Relaxed surfaces of OsNi3P2 (P-4m2)

Miller indices refer to the conventional cell with roughly a = 3.7 Å, c = 5.2 Å. A slab's termination, or an adsorbate's site, needn't be the most stable one. Unless it was free, the lattice is the bulk crystal's, which may come from another functional.

A (110) slab with N added as an adsorbate (1 N, 9 Ni, 3 Os and 6 P atoms), relaxed in RPBE with the first 11 atoms held:
19
Lattice="5.3702 0 0 0 5.3947 0 0 0 22.4353" pbc="T T F"
P 3.969 4.101 6.129
Ni 0.016 0.011 7.26
Ni 2.679 2.701 7.321
Ni 5.348 2.744 7.322
Os 2.649 0.049 7.362
P 4.075 1.373 8.585
P 1.34 4.021 8.593
Os 0.039 0 9.968
Ni 2.739 0 9.968
Ni 0.016 2.697 9.968
Ni 2.7 2.697 9.968
P 1.34 1.387 11.306
P 4.087 4.002 11.307
Os 2.662 5.337 12.639
Ni 0.053 2.726 12.718
Ni 2.674 2.696 12.716
Ni 0.025 5.358 12.746
N 1.436 4.121 13.349
P 4.014 1.317 13.92

A (110) slab with O added as an adsorbate (9 Ni, 1 O, 3 Os and 6 P atoms), relaxed in RPBE with the first 11 atoms held:
19
Lattice="5.3702 0 0 0 5.3947 0 0 0 22.4353" pbc="T T F"
P 3.969 4.101 6.129
Ni 0.016 0.011 7.26
Ni 2.679 2.701 7.321
Ni 5.348 2.744 7.322
Os 2.649 0.049 7.362
P 4.075 1.373 8.585
P 1.34 4.021 8.593
Os 0.039 0 9.968
Ni 2.739 0 9.968
Ni 0.016 2.697 9.968
Ni 2.7 2.697 9.968
P 4.044 3.998 11.334
P 1.289 1.375 11.364
Ni 4.342 1.779 11.843
Os 2.553 5.258 12.678
Ni 5.309 5.162 12.823
Ni 2.353 2.637 12.923
O 1.334 4.097 13.651
P 3.875 1.196 13.942

A (110) slab with O added as an adsorbate (9 Ni, 1 O, 3 Os and 6 P atoms), relaxed in RPBE with the first 11 atoms held:
19
Lattice="5.3702 0 0 0 5.3947 0 0 0 22.4353" pbc="T T F"
P 3.969 4.101 6.129
Ni 0.016 0.011 7.26
Ni 2.679 2.701 7.321
Ni 5.348 2.744 7.322
Os 2.649 0.049 7.362
P 4.075 1.373 8.585
P 1.34 4.021 8.593
Os 0.039 0 9.968
Ni 2.739 0 9.968
Ni 0.016 2.697 9.968
Ni 2.7 2.697 9.968
P 1.361 1.356 11.307
P 4.068 4.014 11.308
Ni 5.315 2.603 12.591
Ni 2.659 2.683 12.683
Ni 0.016 5.347 12.721
Os 2.667 5.337 12.668
O 1.458 4.126 13.561
P 4.002 1.299 13.891

A (110) slab with O added as an adsorbate (9 Ni, 1 O, 3 Os and 6 P atoms), relaxed in RPBE with the first 11 atoms held:
19
Lattice="5.3702 0 0 0 5.3947 0 0 0 22.4353" pbc="T T F"
P 3.969 4.101 6.129
Ni 0.016 0.011 7.26
Ni 2.679 2.701 7.321
Ni 5.348 2.744 7.322
Os 2.649 0.049 7.362
P 4.075 1.373 8.585
P 1.34 4.021 8.593
Os 0.039 0 9.968
Ni 2.739 0 9.968
Ni 0.016 2.697 9.968
Ni 2.7 2.697 9.968
P 1.338 1.364 11.349
P 4.07 4.04 11.358
Ni 2.699 2.679 12.574
Ni 5.348 2.656 12.594
Os 2.625 5.335 12.603
Ni 0.009 5.393 12.664
P 3.992 1.317 13.858
O 3.986 1.404 15.359

A (110) slab (9 Ni, 3 Os and 6 P atoms), relaxed in RPBE with the first 11 atoms held:
18
Lattice="5.3702 0 0 0 5.3947 0 0 0 22.4353" pbc="T T F"
P 3.969 4.101 6.129
Ni 0.016 0.011 7.26
Ni 2.679 2.701 7.321
Ni 5.348 2.744 7.322
Os 2.649 0.049 7.362
P 4.075 1.373 8.585
P 1.34 4.021 8.593
Os 0.039 0 9.968
Ni 2.739 0 9.968
Ni 0.016 2.697 9.968
Ni 2.7 2.697 9.968
P 1.339 1.371 11.344
P 4.073 4.02 11.347
Ni 5.345 2.648 12.613
Ni 2.678 2.693 12.617
Os 2.647 5.342 12.572
Ni 0.015 5.382 12.675
P 3.966 1.288 13.805
